Relaxed structures: Cmce KO(110) on Fm-3m NaCl(100)

3 cells of KO(110) on 6 of NaCl(100), with [1-1-2] along [011]; the film is strained by +3.3% and −3.3% in the plane and −0.1% along its normal. The learned potential PET-MAD placed the film on the substrate, for up to three pairs of terminations. DFT then relaxed up to 6 Å on each side of the interface, with the rest of the substrate held and the rest of the film rigid, and the same atoms of each slab alone.

The interface (42 Cl, 48 K, 42 Na and 48 O atoms), relaxed in r2SCAN+rVV10:
180
Lattice="7.8509 0 0 0 11.7764 0 0 0 50.4" pbc="T T F"
Cl 1.966 1.96 6.711
Cl 5.891 1.96 6.711
Cl 1.966 5.886 6.711
Cl 5.891 5.886 6.711
Cl 1.966 9.811 6.711
Cl 5.891 9.811 6.711
Na 0.003 -0.001 6.817
Na 3.929 -0.001 6.817
Na 0.003 3.925 6.817
Na 3.929 3.925 6.817
Na 0.003 7.85 6.817
Na 3.929 7.85 6.817
Na 1.974 1.968 9.525
Na 5.899 1.968 9.525
Na 1.974 5.893 9.525
Na 5.899 5.893 9.525
Na 1.974 9.819 9.525
Na 5.899 9.819 9.525
Cl 0.003 -0.001 9.556
Cl 3.928 -0.001 9.556
Cl 0.003 3.925 9.556
Cl 3.928 3.925 9.556
Cl 0.003 7.85 9.556
Cl 3.928 7.85 9.556
Na 0 0 12.323
Na 3.926 0 12.323
Cl 1.963 1.963 12.323
Cl 5.888 1.963 12.323
Na 0 3.925 12.323
Na 3.926 3.925 12.323
Cl 1.963 5.888 12.323
Cl 5.888 5.888 12.323
Na 0 7.851 12.323
Na 3.926 7.851 12.323
Cl 1.963 9.814 12.323
Cl 5.888 9.814 12.323
Cl 0 0 15.099
Cl 3.926 0 15.099
Na 1.963 1.963 15.099
Na 5.888 1.963 15.099
Cl 0 3.925 15.099
Cl 3.926 3.925 15.099
Na 1.963 5.888 15.099
Na 5.888 5.888 15.099
Cl 0 7.851 15.099
Cl 3.926 7.851 15.099
Na 1.963 9.814 15.099
Na 5.888 9.814 15.099
Na 0 0 17.875
Na 3.926 0 17.875
Cl 1.963 1.963 17.875
Cl 5.888 1.963 17.875
Na 0 3.925 17.875
Na 3.926 3.925 17.875
Cl 1.963 5.888 17.875
Cl 5.888 5.888 17.875
Na 0 7.851 17.875
Na 3.926 7.851 17.875
Cl 1.963 9.814 17.875
Cl 5.888 9.814 17.875
Cl 7.836 0.014 20.587
Na 2.025 1.978 20.644
Cl 0.009 3.92 20.605
Na 5.903 5.898 20.597
Cl 3.922 7.861 20.594
Na 1.934 9.808 20.642
Cl 3.945 3.955 20.715
Na 1.972 5.886 20.731
Cl 0.001 7.846 20.699
Na 5.892 9.82 20.736
Cl 3.909 11.741 20.735
Na 5.827 1.949 20.751
Na 0.024 0.047 23.207
Na 3.909 7.923 23.213
Na 0.008 3.981 23.253
Cl 5.95 5.959 23.301
Cl 1.923 2.074 23.374
Cl 1.821 9.698 23.407
Cl 5.985 1.882 23.61
Na 4.245 3.945 23.848
Cl 2.12 5.867 23.83
Cl 5.794 9.897 23.792
Na 7.848 7.753 23.931
Na 3.544 11.692 23.956
O 2.482 0.134 26.084
K 0.307 10.509 26.127
K 2.685 2.724 26.234
O 4.826 4.115 26.158
K 5.376 6.694 26.183
O 7.585 7.987 26.197
K 4.996 0.159 26.817
K 2.237 7.864 26.81
K 7.355 4.052 26.874
O 7.765 6.745 27.025
O 2.702 10.715 26.975
O 5.063 2.925 27.054
O 1.618 3.477 28.441
O 4.285 7.41 28.448
O 6.99 11.334 28.43
K 1.413 0.798 28.48
K 3.913 4.774 28.533
K 6.595 8.682 28.511
O 5.738 11.133 29.236
K 5.982 2.017 29.331
O 0.402 3.258 29.284
K 0.76 5.927 29.346
O 3.048 7.222 29.274
K 3.431 9.868 29.305
K 2.543 2.684 30.842
K 5.171 6.613 30.845
K 7.803 10.541 30.847
O 2.244 0.006 30.86
O 4.839 3.934 30.869
O 7.463 7.858 30.865
K 4.738 0.016 31.723
O 5.042 2.726 31.742
K 7.355 3.942 31.723
O 7.659 6.652 31.742
K 2.121 7.867 31.723
O 2.425 10.577 31.742
K 1.268 0.697 33.238
K 3.885 4.622 33.238
K 6.502 8.548 33.238
O 1.599 3.378 33.257
O 4.216 7.303 33.257
O 6.833 11.228 33.257
K 5.934 1.874 34.118
O 0.375 3.116 34.101
K 0.7 5.8 34.118
O 2.992 7.042 34.101
K 3.317 9.725 34.118
O 5.609 10.967 34.101
K 2.474 2.543 35.635
O 4.785 3.766 35.618
K 5.091 6.469 35.635
O 7.402 7.691 35.618
K 7.708 10.394 35.635
O 2.168 11.617 35.618
O 4.946 2.583 36.536
K 7.26 3.799 36.517
O 7.563 6.508 36.536
K 2.026 7.724 36.517
O 2.329 10.434 36.536
K 4.643 11.65 36.517
K 1.172 0.554 38.032
K 3.789 4.479 38.032
K 6.406 8.405 38.032
O 1.504 3.234 38.051
O 4.121 7.16 38.051
O 6.738 11.085 38.051
K 5.839 1.731 38.912
O 0.279 2.973 38.895
K 0.605 5.657 38.912
O 2.896 6.899 38.895
K 3.222 9.582 38.912
O 5.513 10.824 38.895
K 2.407 2.408 40.421
K 5.024 6.334 40.421
K 7.641 10.259 40.421
O 4.68 3.658 40.489
O 7.297 7.583 40.489
O 2.063 11.509 40.489
K 7.191 3.673 41.247
K 1.957 7.598 41.247
K 4.574 11.524 41.247
O 4.886 2.443 41.368
O 7.503 6.368 41.368
O 2.269 10.294 41.368
O 1.441 3.098 42.772
O 4.058 7.023 42.772
O 6.675 10.949 42.772
K 1.147 0.494 42.874
K 3.764 4.419 42.874
K 6.381 8.345 42.874
O 0.172 2.841 43.536
O 2.789 6.766 43.536
O 5.406 10.692 43.536
K 5.923 1.442 43.706
K 0.689 5.367 43.706
K 3.306 9.293 43.706

The strained slab of Cmce KO(110) alone (48 K and 48 O atoms), relaxed in r2SCAN+rVV10:
96
Lattice="7.8509 0 0 0 11.7764 0 0 0 30.72" pbc="T T F"
K 2.809 2.713 6.514
K 5.426 6.639 6.513
K 0.193 10.564 6.514
O 2.292 0.209 6.716
O 4.908 4.135 6.716
O 7.525 8.061 6.715
K 4.773 0.149 7.394
K 7.39 4.074 7.394
K 2.156 7.999 7.394
O 5.114 2.871 7.512
O 7.73 6.796 7.512
O 2.497 10.722 7.512
O 1.657 3.494 8.884
O 4.274 7.419 8.884
O 6.891 11.345 8.884
K 1.327 0.843 9.01
K 3.944 4.769 9.01
K 6.561 8.695 9.009
K 6.007 2.03 9.823
O 0.448 3.3 9.756
K 0.773 5.956 9.823
O 3.064 7.226 9.756
K 3.39 9.881 9.823
O 5.681 11.152 9.756
K 2.565 2.708 11.31
K 5.182 6.634 11.31
K 7.799 10.559 11.31
O 2.241 0.032 11.359
O 4.858 3.958 11.359
O 7.475 7.883 11.359
K 4.748 0.038 12.211
O 5.052 2.748 12.23
K 7.365 3.964 12.211
O 7.669 6.674 12.23
K 2.131 7.889 12.211
O 2.435 10.599 12.23
K 1.278 0.719 13.726
O 1.609 3.4 13.745
K 3.895 4.644 13.726
O 4.226 7.325 13.745
K 6.512 8.57 13.726
O 6.843 11.25 13.745
K 5.944 1.896 14.606
O 0.385 3.138 14.589
K 0.71 5.822 14.606
O 3.002 7.064 14.589
K 3.327 9.747 14.606
O 5.619 10.989 14.589
K 2.484 2.565 16.123
O 4.795 3.788 16.106
K 5.101 6.491 16.123
O 7.412 7.713 16.106
K 7.718 10.416 16.123
O 2.178 11.639 16.106
O 4.956 2.605 17.024
K 7.27 3.821 17.005
O 7.573 6.53 17.024
K 2.036 7.746 17.005
O 2.34 10.456 17.024
K 4.653 11.672 17.005
K 1.183 0.576 18.52
O 1.514 3.256 18.539
K 3.799 4.501 18.52
O 4.131 7.182 18.539
K 6.416 8.427 18.52
O 6.748 11.107 18.539
K 5.849 1.753 19.4
O 0.289 2.995 19.383
K 0.615 5.678 19.4
O 2.906 6.92 19.383
K 3.232 9.604 19.4
O 5.523 10.846 19.383
K 2.417 2.43 20.909
K 5.034 6.356 20.909
K 7.651 10.281 20.909
O 4.69 3.68 20.977
O 7.307 7.605 20.977
O 2.073 11.531 20.977
K 7.201 3.695 21.735
K 1.967 7.62 21.735
K 4.584 11.546 21.735
O 4.896 2.465 21.856
O 7.513 6.39 21.856
O 2.279 10.316 21.856
O 1.452 3.12 23.26
O 4.069 7.045 23.26
O 6.686 10.971 23.26
K 1.157 0.516 23.362
K 3.774 4.441 23.362
K 6.391 8.367 23.362
O 0.182 2.863 24.024
O 2.799 6.788 24.024
O 5.416 10.714 24.024
K 5.933 1.464 24.195
K 0.699 5.389 24.195
K 3.316 9.315 24.195
